Relaxed structures from a DFT study of H at the coincidence interface of Rh(111) with TiN(001)

They can include metastable forms and reference structures, such as a clean host or a free molecule. Learned potentials proposed many of the starting structures, and made any amorphous part.

A periodic cell (HN44Rh96Ti44), relaxed in r2SCAN with the first 38 atoms held:
185
Lattice="-2.6874 9.3093 0 -10.7495 0 0 0.4083 1.3822 21.9983" pbc="T T T"
N -6.881 10.196 18.382
Ti -6.222 1.343 18.542
N -8.317 1.757 18.542
N -1.761 2.547 18.546
Ti -3.831 2.932 18.534
N -5.904 3.469 18.491
Ti -7.936 3.831 18.547
N -10.029 4.297 18.529
N -3.457 5.067 18.523
Ti -5.543 5.539 18.524
N -7.606 6.022 18.494
N -11.761 6.814 18.474
N -5.158 7.612 18.507
Ti -7.256 8.15 18.543
N -9.307 8.539 18.509
Ti -4.852 9.744 18.547
Ti -10.439 2.173 18.62
Ti -1.404 4.754 18.635
Ti -9.648 6.369 18.592
Ti -3.11 7.27 18.577
Ti -11.348 8.917 18.623
N -2.752 9.334 18.558
Rh -2.211 2.111 20.636
Rh -3.568 4.478 20.612
Rh -7.611 6.613 20.608
Rh -4.902 6.829 20.635
Rh -8.946 8.991 20.632
Rh -7.676 2.021 20.659
Rh -6.253 4.283 20.658
Rh -3.489 9.085 20.696
Rh -4.891 2.052 20.825
Rh -9.053 4.38 20.77
Rh -6.227 9.084 20.819
Rh -2.175 6.724 20.885
Rh -10.283 2.064 21.022
Rh -0.878 4.394 21.004
Rh -10.323 6.718 20.964
Rh -11.631 9.037 21.001
Rh -6.688 4.531 0.896
Rh -8.047 6.855 0.936
Rh -8.048 2.215 0.956
Rh -5.344 2.227 0.958
Rh -2.684 2.231 1.022
Rh -9.366 4.553 1.042
Rh -4.016 4.581 0.957
Rh -5.34 6.901 0.971
Rh -9.402 9.184 0.953
Rh -6.688 9.217 0.985
Rh -1.302 4.545 1.149
Rh -10.698 6.895 1.118
Rh -2.656 6.87 1.1
Rh -12.039 9.218 1.142
Rh -4.015 9.2 1.053
Rh -10.698 2.225 1.154
Rh -5.364 3.772 3.13
Rh -6.702 6.091 3.14
Rh -6.692 1.446 3.172
Rh -4.03 1.443 3.167
Rh -1.331 1.441 3.23
Rh -8.019 3.773 3.185
Rh -2.689 3.772 3.212
Rh -9.353 6.104 3.239
Rh -4.034 6.1 3.19
Rh -8.045 8.421 3.173
Rh -5.373 8.424 3.182
Rh -2.658 8.424 3.244
Rh -9.345 1.453 3.277
Rh -10.692 3.778 3.272
Rh -12.049 6.104 3.263
Rh -10.694 8.434 3.272
Rh -10.713 0.671 5.402
Rh -5.379 0.663 5.394
Rh -2.683 0.656 5.359
Rh -6.713 2.99 5.411
Rh -4.038 2.992 5.351
Rh -1.313 2.997 5.376
Rh -8.047 5.322 5.437
Rh -5.386 5.321 5.352
Rh -2.659 5.318 5.363
Rh -6.728 7.647 5.37
Rh -4.011 7.64 5.36
Rh -12.047 7.663 5.439
Rh -8.021 0.671 5.483
Rh -9.361 3.003 5.461
Rh -10.703 5.338 5.455
Rh -9.377 7.654 5.491
Rh -2.65 2.198 7.488
Rh -1.316 4.544 7.535
Rh -4.023 4.585 7.479
Rh -5.375 6.886 7.499
Rh -2.667 6.861 7.524
Rh -6.726 9.191 7.532
Rh -4.012 9.183 7.513
Rh -10.731 2.218 7.559
Rh -5.394 2.198 7.56
Rh -6.722 4.541 7.59
Rh -12.075 9.204 7.619
Rh -8.016 2.228 7.73
Rh -9.366 4.561 7.716
Rh -10.724 6.894 7.703
Rh -8.052 6.865 7.682
Rh -9.375 9.188 7.782
H -3.987 3.034 8.633
Rh -3.981 1.405 9.719
Rh -1.319 1.421 9.745
Rh -2.652 3.77 9.745
Rh -4.037 6.095 9.696
Rh -5.356 8.412 9.683
Rh -9.459 1.428 9.789
Rh -10.811 3.734 9.754
Rh -5.346 3.795 9.756
Rh -6.658 6.071 9.775
Rh -1.407 6.063 9.761
Rh -2.719 8.398 9.763
Rh -7.963 8.372 10.017
Rh -10.83 8.453 10.04
Rh -6.673 1.411 10.082
Rh -8.074 3.758 10.095
Rh -9.456 6.106 10.098
Ti -1.732 2.627 12.011
Ti -3.437 5.086 11.971
Ti -5.112 7.578 12.01
Ti -4.131 0.835 12.091
Ti -8.374 1.754 12.12
Ti -5.869 3.413 12.115
Ti -10.077 4.267 12.103
Ti -7.599 5.967 12.12
Ti -11.804 6.843 12.093
Ti -2.745 9.443 12.075
N -6.272 1.326 12.194
N -7.971 3.854 12.212
N -9.677 6.37 12.204
N -7.248 8.08 12.175
Ti -9.333 8.529 12.168
N -11.382 8.916 12.181
N -10.424 2.184 12.325
N -3.807 2.998 12.315
N -1.38 4.705 12.343
N -5.509 5.524 12.301
N -3.082 7.227 12.306
N -4.785 9.777 12.291
N -6.869 10.195 14.25
Ti -6.27 1.324 14.297
N -8.342 1.738 14.278
Ti -10.425 2.171 14.337
N -1.739 2.583 14.316
Ti -3.796 3.001 14.293
N -5.894 3.427 14.274
Ti -7.979 3.856 14.314
N -10.053 4.281 14.293
Ti -1.382 4.718 14.311
N -3.447 5.117 14.317
Ti -5.516 5.542 14.297
N -7.607 5.968 14.267
Ti -9.689 6.379 14.303
N -11.761 6.819 14.28
Ti -3.091 7.242 14.298
N -5.159 7.656 14.273
Ti -7.234 8.079 14.291
N -9.32 8.508 14.264
Ti -11.406 8.922 14.318
N -2.716 9.354 14.289
Ti -4.777 9.765 14.293
N -6.267 1.325 16.417
Ti -8.346 1.735 16.414
Ti -1.739 2.58 16.447
N -3.817 3.003 16.439
Ti -5.898 3.448 16.389
N -7.975 3.86 16.434
Ti -10.05 4.276 16.442
Ti -3.442 5.106 16.449
N -5.526 5.544 16.438
Ti -7.612 6.002 16.393
N -9.682 6.401 16.435
Ti -11.759 6.818 16.436
Ti -5.158 7.636 16.407
N -7.239 8.088 16.418
Ti -9.32 8.526 16.379
Ti -2.72 9.353 16.435
N -4.793 9.766 16.441
Ti -6.867 10.186 16.361
N -10.416 2.159 16.484
N -1.373 4.691 16.482
N -3.085 7.229 16.46
N -11.396 8.938 16.453

A periodic cell (HN44Rh95Ti44), relaxed in r2SCAN with the first 38 atoms held:
184
Lattice="-2.6874 9.3093 0 -10.7495 0 0 0.4083 1.3822 21.9983" pbc="T T T"
N -6.881 10.196 18.382
Ti -6.222 1.343 18.542
N -8.317 1.757 18.542
N -1.761 2.547 18.546
Ti -3.831 2.932 18.534
N -5.904 3.469 18.491
Ti -7.936 3.831 18.547
N -10.029 4.297 18.529
N -3.457 5.067 18.523
Ti -5.543 5.539 18.524
N -7.606 6.022 18.494
N -11.761 6.814 18.474
N -5.158 7.612 18.507
Ti -7.256 8.15 18.543
N -9.307 8.539 18.509
Ti -4.852 9.744 18.547
Ti -10.439 2.173 18.62
Ti -1.404 4.754 18.635
Ti -9.648 6.369 18.592
Ti -3.11 7.27 18.577
Ti -11.348 8.917 18.623
N -2.752 9.334 18.558
Rh -2.211 2.111 20.636
Rh -3.568 4.478 20.612
Rh -7.611 6.613 20.608
Rh -4.902 6.829 20.635
Rh -8.946 8.991 20.632
Rh -7.676 2.021 20.659
Rh -6.253 4.283 20.658
Rh -3.489 9.085 20.696
Rh -4.891 2.052 20.825
Rh -9.053 4.38 20.77
Rh -6.227 9.084 20.819
Rh -2.175 6.724 20.885
Rh -10.283 2.064 21.022
Rh -0.878 4.394 21.004
Rh -10.323 6.718 20.964
Rh -11.631 9.037 21.001
Rh -6.716 4.503 0.914
Rh -8.072 6.82 0.943
Rh -8.074 2.185 0.967
Rh -5.37 2.195 0.974
Rh -2.705 2.201 1.029
Rh -4.038 4.553 0.966
Rh -5.368 6.87 0.987
Rh -9.427 9.152 0.955
Rh -6.715 9.187 1
Rh -9.395 4.517 1.072
Rh -2.679 6.843 1.109
Rh -10.727 6.863 1.139
Rh -4.037 9.172 1.058
Rh -10.727 2.194 1.176
Rh -1.327 4.515 1.165
Rh -12.068 9.188 1.162
Rh -5.393 3.724 3.147
Rh -6.726 1.397 3.187
Rh -4.06 1.398 3.194
Rh -8.052 3.721 3.223
Rh -2.723 3.725 3.235
Rh -6.738 6.05 3.171
Rh -4.065 6.055 3.208
Rh -8.08 8.378 3.184
Rh -5.404 8.386 3.2
Rh -9.383 1.405 3.307
Rh -1.367 1.396 3.258
Rh -10.735 3.729 3.31
Rh -12.087 6.057 3.29
Rh -9.393 6.057 3.263
Rh -10.732 8.388 3.295
Rh -2.694 8.381 3.266
Rh -5.417 0.604 5.424
Rh -2.722 0.599 5.405
Rh -0.013 0.614 5.447
Rh -6.751 2.92 5.436
Rh -4.076 2.923 5.394
Rh -1.365 2.929 5.428
Rh -5.421 5.252 5.371
Rh -2.703 5.254 5.401
Rh -6.768 7.589 5.385
Rh -4.051 7.582 5.388
Rh -8.068 0.609 5.513
Rh -9.414 2.937 5.509
Rh -10.76 5.27 5.504
Rh -8.094 5.259 5.467
Rh -12.094 7.604 5.475
Rh -9.421 7.591 5.511
Rh -4.078 4.468 7.516
Rh -5.42 6.805 7.503
Rh -10.806 2.132 7.639
Rh -5.414 2.114 7.635
Rh -2.759 2.115 7.589
Rh -6.765 4.455 7.593
Rh -1.396 4.45 7.595
Rh -2.717 6.783 7.561
Rh -6.779 9.142 7.586
Rh -4.066 9.115 7.567
Rh -9.422 4.483 7.747
Rh -10.773 6.823 7.732
Rh -8.096 6.8 7.695
Rh -12.128 9.135 7.667
Rh -8.066 2.151 7.76
Rh -9.411 9.125 7.791
H -3.049 1.915 9.381
Rh -5.396 3.696 9.704
Rh -4.095 5.991 9.714
Rh -5.418 8.292 9.661
Rh -9.54 1.338 9.84
Rh -10.892 3.651 9.801
Rh -2.779 3.69 9.809
Rh -6.699 5.97 9.774
Rh -1.463 5.968 9.806
Rh -2.771 8.291 9.838
Rh -1.472 1.256 9.955
Rh -7.971 8.295 9.999
Rh -10.864 8.39 10.048
Rh -6.627 1.336 10.086
Rh -8.132 3.669 10.09
Rh -9.503 6.034 10.098
Ti -3.416 5.136 12.049
Ti -5.099 7.598 11.993
Ti -8.35 1.779 12.11
Ti -1.685 2.698 12.118
Ti -5.878 3.457 12.089
Ti -10.042 4.287 12.123
Ti -7.599 5.999 12.103
Ti -11.774 6.854 12.1
N -7.241 8.123 12.129
Ti -2.706 9.47 12.13
N -4.761 9.855 12.124
Ti -4.119 0.928 12.16
N -6.242 1.35 12.167
N -3.785 3.022 12.195
N -7.953 3.88 12.204
N -9.661 6.395 12.205
Ti -9.322 8.563 12.151
N -11.361 8.936 12.181
N -10.386 2.213 12.325
N -1.352 4.748 12.336
N -5.503 5.556 12.282
N -3.064 7.274 12.272
N -4.164 0.912 14.197
N -5.149 7.692 14.241
Ti -6.258 1.346 14.273
N -8.323 1.757 14.273
Ti -10.402 2.193 14.345
N -1.727 2.612 14.29
Ti -3.796 3.043 14.284
N -5.879 3.453 14.256
Ti -7.96 3.872 14.314
N -10.034 4.304 14.294
Ti -1.361 4.753 14.324
N -3.437 5.144 14.289
Ti -5.517 5.579 14.284
N -7.596 5.994 14.26
Ti -9.672 6.401 14.305
N -11.748 6.844 14.277
Ti -3.081 7.272 14.289
Ti -7.219 8.105 14.255
N -9.304 8.53 14.255
Ti -11.386 8.937 14.314
N -2.705 9.38 14.277
Ti -4.768 9.787 14.271
Ti -6.859 10.205 16.321
N -6.26 1.337 16.405
Ti -8.334 1.745 16.412
Ti -1.737 2.591 16.422
N -3.812 3.015 16.419
Ti -5.89 3.463 16.378
N -7.966 3.872 16.432
Ti -10.042 4.287 16.438
Ti -3.44 5.115 16.429
N -5.521 5.557 16.429
Ti -7.604 6.014 16.391
N -9.675 6.413 16.434
Ti -11.753 6.832 16.436
N -3.082 7.242 16.449
Ti -5.153 7.649 16.394
N -7.232 8.099 16.401
Ti -9.311 8.536 16.378
N -11.388 8.948 16.449
Ti -2.718 9.367 16.417
N -4.788 9.779 16.412
N -10.408 2.17 16.48
N -1.368 4.703 16.477

A periodic cell (HN44Rh96Ti44), relaxed in r2SCAN with the first 38 atoms held:
185
Lattice="-2.6874 9.3093 0 -10.7495 0 0 0.4083 1.3822 21.9983" pbc="T T T"
N -6.881 10.196 18.382
Ti -6.222 1.343 18.542
N -8.317 1.757 18.542
N -1.761 2.547 18.546
Ti -3.831 2.932 18.534
N -5.904 3.469 18.491
Ti -7.936 3.831 18.547
N -10.029 4.297 18.529
N -3.457 5.067 18.523
Ti -5.543 5.539 18.524
N -7.606 6.022 18.494
N -11.761 6.814 18.474
N -5.158 7.612 18.507
Ti -7.256 8.15 18.543
N -9.307 8.539 18.509
Ti -4.852 9.744 18.547
Ti -10.439 2.173 18.62
Ti -1.404 4.754 18.635
Ti -9.648 6.369 18.592
Ti -3.11 7.27 18.577
Ti -11.348 8.917 18.623
N -2.752 9.334 18.558
Rh -2.211 2.111 20.636
Rh -3.568 4.478 20.612
Rh -7.611 6.613 20.608
Rh -4.902 6.829 20.635
Rh -8.946 8.991 20.632
Rh -7.676 2.021 20.659
Rh -6.253 4.283 20.658
Rh -3.489 9.085 20.696
Rh -4.891 2.052 20.825
Rh -9.053 4.38 20.77
Rh -6.227 9.084 20.819
Rh -2.175 6.724 20.885
Rh -10.283 2.064 21.022
Rh -0.878 4.394 21.004
Rh -10.323 6.718 20.964
Rh -11.631 9.037 21.001
Rh -6.686 4.533 0.896
Rh -8.044 6.857 0.937
Rh -8.045 2.217 0.955
Rh -5.341 2.229 0.956
Rh -2.683 2.233 1.021
Rh -9.363 4.554 1.041
Rh -4.013 4.583 0.956
Rh -5.338 6.903 0.969
Rh -9.399 9.186 0.953
Rh -6.685 9.219 0.984
Rh -1.3 4.546 1.149
Rh -10.695 6.896 1.115
Rh -2.655 6.871 1.099
Rh -12.035 9.22 1.138
Rh -4.015 9.201 1.05
Rh -10.695 2.226 1.152
Rh -5.36 3.773 3.129
Rh -6.698 6.092 3.139
Rh -6.688 1.449 3.172
Rh -4.027 1.446 3.165
Rh -1.328 1.443 3.226
Rh -8.014 3.776 3.184
Rh -2.687 3.774 3.212
Rh -9.349 6.106 3.235
Rh -4.031 6.101 3.186
Rh -8.04 8.424 3.172
Rh -5.371 8.427 3.179
Rh -2.655 8.426 3.238
Rh -9.341 1.455 3.272
Rh -10.69 3.78 3.272
Rh -12.046 6.103 3.262
Rh -10.69 8.437 3.265
Rh -10.709 0.67 5.391
Rh -5.374 0.668 5.396
Rh -2.681 0.661 5.355
Rh -6.706 2.992 5.414
Rh -4.035 2.994 5.357
Rh -1.311 2.997 5.375
Rh -8.035 5.325 5.434
Rh -5.38 5.324 5.351
Rh -2.66 5.322 5.362
Rh -4.013 7.647 5.351
Rh -12.042 7.666 5.43
Rh -6.722 7.653 5.371
Rh -8.016 0.673 5.476
Rh -9.354 3.005 5.456
Rh -10.696 5.34 5.452
Rh -9.366 7.658 5.48
Rh -10.732 2.216 7.546
Rh -2.667 2.217 7.492
Rh -1.321 4.545 7.528
Rh -4.017 4.563 7.485
Rh -5.368 6.89 7.497
Rh -2.675 6.866 7.506
Rh -6.717 9.208 7.537
Rh -4.009 9.191 7.505
Rh -5.367 2.214 7.569
Rh -6.703 4.538 7.598
Rh -12.068 9.207 7.607
Rh -8.006 2.229 7.721
Rh -9.353 4.568 7.691
Rh -10.709 6.902 7.676
Rh -8.04 6.871 7.679
Rh -9.366 9.196 7.775
Rh -3.973 1.445 9.694
Rh -1.32 1.426 9.728
Rh -10.736 3.718 9.733
Rh -2.714 3.74 9.701
Rh -5.305 3.777 9.726
Rh -12.14 6.138 9.718
Rh -4.033 6.093 9.685
Rh -5.349 8.419 9.682
Rh -2.718 8.41 9.75
Rh -9.45 1.424 9.782
Rh -6.645 6.072 9.776
Rh -7.949 8.38 10.016
Rh -10.817 8.46 10.032
Rh -6.647 1.418 10.075
Rh -8.05 3.758 10.09
Rh -9.431 6.116 10.09
H -1.346 4.513 10.424
Ti -1.734 2.623 12.037
Ti -3.442 5.084 11.984
Ti -5.11 7.576 12.008
Ti -4.13 0.841 12.075
Ti -8.373 1.753 12.115
Ti -5.869 3.418 12.103
Ti -10.074 4.266 12.126
Ti -7.599 5.965 12.12
Ti -11.805 6.84 12.104
Ti -2.744 9.443 12.07
N -6.271 1.327 12.189
N -7.973 3.853 12.211
N -9.68 6.367 12.201
N -7.249 8.081 12.168
Ti -9.332 8.525 12.166
N -11.382 8.912 12.181
N -10.426 2.185 12.325
N -3.806 2.999 12.313
N -5.506 5.521 12.3
N -3.08 7.223 12.306
N -4.784 9.78 12.288
N -1.384 4.701 12.409
N -6.87 10.194 14.245
Ti -6.269 1.324 14.293
N -8.341 1.737 14.277
Ti -10.424 2.167 14.34
N -1.74 2.578 14.319
Ti -3.8 2.998 14.294
N -5.893 3.427 14.272
Ti -7.975 3.853 14.315
N -10.049 4.279 14.302
Ti -1.381 4.721 14.337
N -3.451 5.117 14.324
Ti -5.518 5.543 14.299
N -7.606 5.969 14.266
Ti -9.687 6.381 14.307
N -11.76 6.822 14.287
Ti -3.092 7.243 14.301
N -5.16 7.656 14.269
Ti -7.233 8.083 14.286
N -9.32 8.508 14.262
Ti -11.405 8.923 14.318
N -2.717 9.354 14.289
Ti -4.779 9.762 14.292
N -6.267 1.325 16.415
Ti -8.345 1.734 16.413
Ti -1.74 2.577 16.447
N -3.818 3.002 16.439
Ti -5.898 3.447 16.389
N -7.973 3.86 16.435
Ti -10.047 4.276 16.444
N -5.527 5.544 16.438
Ti -7.611 6.003 16.393
N -9.681 6.401 16.438
Ti -11.759 6.821 16.439
Ti -5.158 7.637 16.407
N -7.239 8.088 16.416
Ti -9.319 8.526 16.379
Ti -2.72 9.353 16.436
N -4.794 9.765 16.441
Ti -6.868 10.185 16.361
N -10.415 2.158 16.486
N -1.374 4.689 16.495
Ti -3.445 5.106 16.451
N -3.086 7.23 16.462
N -11.395 8.938 16.453

A periodic cell (HN44Rh96Ti44), relaxed in r2SCAN with the first 38 atoms held:
185
Lattice="-2.6874 9.3093 0 -10.7495 0 0 0.4083 1.3822 21.9983" pbc="T T T"
N -6.881 10.196 18.382
Ti -6.222 1.343 18.542
N -8.317 1.757 18.542
N -1.761 2.547 18.546
Ti -3.831 2.932 18.534
N -5.904 3.469 18.491
Ti -7.936 3.831 18.547
N -10.029 4.297 18.529
N -3.457 5.067 18.523
Ti -5.543 5.539 18.524
N -7.606 6.022 18.494
N -11.761 6.814 18.474
N -5.158 7.612 18.507
Ti -7.256 8.15 18.543
N -9.307 8.539 18.509
Ti -4.852 9.744 18.547
Ti -10.439 2.173 18.62
Ti -1.404 4.754 18.635
Ti -9.648 6.369 18.592
Ti -3.11 7.27 18.577
Ti -11.348 8.917 18.623
N -2.752 9.334 18.558
Rh -2.211 2.111 20.636
Rh -3.568 4.478 20.612
Rh -7.611 6.613 20.608
Rh -4.902 6.829 20.635
Rh -8.946 8.991 20.632
Rh -7.676 2.021 20.659
Rh -6.253 4.283 20.658
Rh -3.489 9.085 20.696
Rh -4.891 2.052 20.825
Rh -9.053 4.38 20.77
Rh -6.227 9.084 20.819
Rh -2.175 6.724 20.885
Rh -10.283 2.064 21.022
Rh -0.878 4.394 21.004
Rh -10.323 6.718 20.964
Rh -11.631 9.037 21.001
Rh -6.691 4.527 0.895
Rh -8.05 6.85 0.933
Rh -8.051 2.21 0.953
Rh -5.347 2.223 0.957
Rh -2.687 2.227 1.021
Rh -9.369 4.548 1.041
Rh -4.018 4.577 0.956
Rh -5.342 6.897 0.97
Rh -9.406 9.18 0.95
Rh -6.691 9.213 0.984
Rh -1.306 4.541 1.149
Rh -10.702 6.89 1.118
Rh -2.659 6.866 1.098
Rh -12.042 9.215 1.142
Rh -4.018 9.196 1.051
Rh -10.701 2.221 1.154
Rh -5.367 3.764 3.128
Rh -6.706 6.083 3.136
Rh -6.697 1.439 3.169
Rh -4.033 1.437 3.166
Rh -1.334 1.435 3.229
Rh -8.024 3.766 3.18
Rh -2.694 3.765 3.212
Rh -9.359 6.097 3.235
Rh -4.037 6.092 3.188
Rh -8.049 8.414 3.167
Rh -5.376 8.419 3.178
Rh -2.662 8.418 3.243
Rh -9.35 1.447 3.277
Rh -10.698 3.772 3.272
Rh -12.055 6.097 3.263
Rh -10.7 8.428 3.27
Rh -5.387 5.309 5.35
Rh -2.685 0.65 5.356
Rh -10.719 0.662 5.403
Rh -5.386 0.655 5.385
Rh -6.72 2.979 5.404
Rh -4.042 2.983 5.356
Rh -1.32 2.985 5.378
Rh -10.706 5.332 5.449
Rh -8.054 5.314 5.422
Rh -2.668 5.309 5.365
Rh -6.731 7.632 5.353
Rh -4.016 7.632 5.358
Rh -12.054 7.654 5.439
Rh -8.028 0.662 5.482
Rh -9.368 2.995 5.463
Rh -9.382 7.647 5.486
Rh -2.681 2.202 7.498
Rh -4.03 4.544 7.491
Rh -1.325 4.534 7.524
Rh -2.677 6.847 7.523
Rh -5.38 6.87 7.49
Rh -6.731 9.177 7.504
Rh -4.021 9.175 7.512
Rh -10.744 2.207 7.562
Rh -5.381 2.199 7.551
Rh -6.726 4.529 7.57
Rh -12.082 9.193 7.62
Rh -8.02 2.218 7.727
Rh -9.372 4.551 7.711
Rh -10.73 6.884 7.701
Rh -8.058 6.855 7.669
Rh -9.379 9.181 7.775
Rh -4 1.364 9.656
Rh -5.378 3.784 9.703
Rh -2.644 3.767 9.698
Rh -4.047 6.082 9.691
Rh -5.368 8.395 9.667
Rh -9.468 1.417 9.789
Rh -1.33 1.409 9.753
Rh -10.816 3.725 9.751
Rh -6.668 6.06 9.762
Rh -1.416 6.052 9.757
Rh -2.731 8.386 9.767
Rh -10.838 8.443 10.038
Rh -7.974 8.359 10.005
Rh -6.683 1.399 10.069
Rh -8.084 3.747 10.09
Rh -9.465 6.097 10.095
H -4.043 2.937 10.392
Ti -1.728 2.643 12.021
Ti -3.427 5.09 11.975
Ti -5.108 7.58 12.001
Ti -4.124 0.84 12.095
Ti -8.37 1.759 12.117
Ti -5.868 3.423 12.132
Ti -10.073 4.27 12.106
Ti -7.596 5.972 12.115
Ti -11.8 6.845 12.092
Ti -2.743 9.452 12.076
N -6.264 1.335 12.189
N -7.965 3.858 12.21
N -9.673 6.374 12.201
N -7.241 8.086 12.172
Ti -9.329 8.538 12.163
N -11.378 8.919 12.178
N -10.423 2.191 12.326
N -1.378 4.709 12.34
N -5.504 5.525 12.301
N -3.078 7.228 12.305
N -4.785 9.785 12.281
N -3.8 3.008 12.385
Ti -6.268 1.325 14.297
N -8.339 1.741 14.277
Ti -10.422 2.173 14.338
N -1.733 2.586 14.324
Ti -3.794 3.003 14.315
N -5.895 3.433 14.281
Ti -7.979 3.861 14.315
N -10.051 4.285 14.293
Ti -1.378 4.724 14.316
N -3.444 5.124 14.325
Ti -5.514 5.547 14.299
N -7.604 5.971 14.266
Ti -9.686 6.383 14.3
N -11.758 6.822 14.278
Ti -3.089 7.247 14.297
N -5.157 7.66 14.271
Ti -7.231 8.081 14.289
N -9.317 8.511 14.261
Ti -11.403 8.924 14.315
N -2.714 9.358 14.287
Ti -4.775 9.768 14.294
N -6.867 10.194 14.253
N -6.267 1.326 16.418
Ti -8.344 1.735 16.413
Ti -5.9 3.45 16.39
N -7.974 3.862 16.435
Ti -10.047 4.278 16.441
N -5.525 5.547 16.439
Ti -7.611 6.005 16.393
N -9.681 6.403 16.434
Ti -11.757 6.82 16.436
Ti -5.157 7.638 16.407
N -7.238 8.089 16.417
Ti -9.319 8.528 16.379
Ti -2.719 9.354 16.434
N -4.792 9.766 16.441
Ti -6.866 10.183 16.362
N -10.414 2.16 16.485
Ti -1.736 2.582 16.45
N -3.815 3.005 16.452
N -1.371 4.693 16.483
Ti -3.44 5.111 16.452
N -3.083 7.232 16.46
N -11.394 8.939 16.452

A periodic cell (HN44Rh96Ti44), relaxed in r2SCAN with the first 38 atoms held:
185
Lattice="-2.6874 9.3093 0 -10.7495 0 0 0.4083 1.3822 21.9983" pbc="T T T"
N -6.881 10.196 18.382
Ti -6.222 1.343 18.542
N -8.317 1.757 18.542
N -1.761 2.547 18.546
Ti -3.831 2.932 18.534
N -5.904 3.469 18.491
Ti -7.936 3.831 18.547
N -10.029 4.297 18.529
N -3.457 5.067 18.523
Ti -5.543 5.539 18.524
N -7.606 6.022 18.494
N -11.761 6.814 18.474
N -5.158 7.612 18.507
Ti -7.256 8.15 18.543
N -9.307 8.539 18.509
Ti -4.852 9.744 18.547
Ti -10.439 2.173 18.62
Ti -1.404 4.754 18.635
Ti -9.648 6.369 18.592
Ti -3.11 7.27 18.577
Ti -11.348 8.917 18.623
N -2.752 9.334 18.558
Rh -2.211 2.111 20.636
Rh -3.568 4.478 20.612
Rh -7.611 6.613 20.608
Rh -4.902 6.829 20.635
Rh -8.946 8.991 20.632
Rh -7.676 2.021 20.659
Rh -6.253 4.283 20.658
Rh -3.489 9.085 20.696
Rh -4.891 2.052 20.825
Rh -9.053 4.38 20.77
Rh -6.227 9.084 20.819
Rh -2.175 6.724 20.885
Rh -10.283 2.064 21.022
Rh -0.878 4.394 21.004
Rh -10.323 6.718 20.964
Rh -11.631 9.037 21.001
Rh -6.682 4.532 0.894
Rh -8.041 6.855 0.937
Rh -8.042 2.215 0.954
Rh -5.338 2.228 0.954
Rh -2.679 2.23 1.021
Rh -9.359 4.554 1.041
Rh -4.011 4.581 0.954
Rh -5.334 6.902 0.97
Rh -9.396 9.184 0.953
Rh -6.683 9.217 0.984
Rh -1.297 4.544 1.147
Rh -10.692 6.894 1.115
Rh -2.651 6.869 1.099
Rh -12.032 9.218 1.138
Rh -4.01 9.199 1.053
Rh -10.692 2.225 1.15
Rh -5.355 3.771 3.125
Rh -6.693 6.09 3.139
Rh -6.682 1.446 3.171
Rh -4.022 1.442 3.164
Rh -1.323 1.441 3.226
Rh -8.009 3.774 3.184
Rh -2.682 3.77 3.208
Rh -9.344 6.103 3.237
Rh -4.025 6.098 3.186
Rh -8.035 8.42 3.173
Rh -5.366 8.424 3.181
Rh -2.649 8.424 3.239
Rh -9.335 1.453 3.268
Rh -10.685 3.779 3.267
Rh -12.041 6.101 3.261
Rh -10.685 8.433 3.266
Rh -5.371 5.315 5.346
Rh -10.701 0.671 5.392
Rh -5.37 0.665 5.392
Rh -2.673 0.659 5.357
Rh -9.342 3.008 5.443
Rh -6.698 2.988 5.413
Rh -4.028 2.992 5.353
Rh -1.303 2.997 5.369
Rh -8.028 5.323 5.439
Rh -2.651 5.316 5.359
Rh -6.716 7.649 5.369
Rh -4 7.638 5.354
Rh -12.035 7.66 5.431
Rh -8.007 0.67 5.471
Rh -10.69 5.338 5.452
Rh -9.362 7.652 5.487
Rh -10.704 2.229 7.53
Rh -2.659 2.218 7.487
Rh -1.311 4.54 7.527
Rh -4.007 4.553 7.484
Rh -5.356 6.874 7.482
Rh -2.655 6.856 7.518
Rh -6.709 9.209 7.533
Rh -4.001 9.186 7.497
Rh -5.356 2.209 7.571
Rh -6.693 4.531 7.599
Rh -12.057 9.207 7.597
Rh -7.996 2.226 7.72
Rh -9.347 4.564 7.704
Rh -10.708 6.893 7.695
Rh -8.031 6.864 7.681
Rh -9.355 9.191 7.77
Rh -3.964 1.45 9.704
Rh -1.307 1.483 9.683
Rh -10.785 3.743 9.74
Rh -5.29 3.766 9.731
Rh -2.66 3.757 9.7
Rh -4.022 6.071 9.676
Rh -5.383 8.377 9.652
Rh -2.653 8.378 9.736
Rh -9.428 1.432 9.768
Rh -6.637 6.06 9.782
Rh -1.39 6.052 9.763
Rh -7.956 8.378 10.012
Rh -10.799 8.455 10.014
Rh -6.642 1.417 10.079
Rh -8.054 3.754 10.091
Rh -9.436 6.105 10.091
H -4.032 9.148 10.439
Ti -1.743 2.619 11.979
Ti -3.439 5.08 11.956
Ti -4.13 0.839 12.088
Ti -8.375 1.751 12.114
Ti -5.876 3.424 12.101
Ti -10.084 4.263 12.103
Ti -7.606 5.971 12.117
Ti -11.814 6.853 12.086
Ti -5.12 7.573 12.057
N -6.274 1.33 12.192
N -7.976 3.854 12.208
N -9.683 6.371 12.2
N -7.253 8.084 12.172
Ti -9.339 8.529 12.169
N -11.391 8.922 12.183
Ti -2.738 9.447 12.177
N -10.433 2.181 12.323
N -3.807 3.001 12.315
N -1.388 4.697 12.337
N -5.513 5.526 12.297
N -3.091 7.222 12.316
N -4.801 9.791 12.354
Ti -6.272 1.332 14.294
N -8.345 1.74 14.279
Ti -10.43 2.183 14.344
N -1.743 2.587 14.329
Ti -3.8 3.004 14.291
N -5.897 3.428 14.27
Ti -7.981 3.857 14.312
N -10.058 4.283 14.291
Ti -1.386 4.716 14.307
N -3.451 5.116 14.32
Ti -5.523 5.536 14.302
N -7.611 5.969 14.265
Ti -9.695 6.375 14.3
N -11.763 6.818 14.279
Ti -3.093 7.229 14.306
N -5.165 7.653 14.276
Ti -7.242 8.08 14.292
N -9.323 8.509 14.264
Ti -11.4 8.923 14.321
N -2.718 9.356 14.301
Ti -4.79 9.776 14.313
N -6.879 10.199 14.256
N -6.269 1.326 16.416
Ti -8.346 1.736 16.414
N -3.819 3.004 16.44
Ti -5.901 3.45 16.39
N -7.976 3.861 16.433
Ti -10.05 4.277 16.442
N -5.528 5.543 16.439
Ti -7.614 6.002 16.393
N -9.684 6.401 16.435
Ti -11.76 6.817 16.438
Ti -5.161 7.634 16.406
N -7.242 8.089 16.419
Ti -9.323 8.526 16.379
Ti -2.72 9.354 16.428
Ti -6.871 10.187 16.366
N -10.416 2.161 16.487
Ti -1.741 2.585 16.455
N -1.375 4.691 16.482
Ti -3.443 5.105 16.451
N -3.086 7.228 16.464
N -11.396 8.938 16.456
N -4.797 9.767 16.454
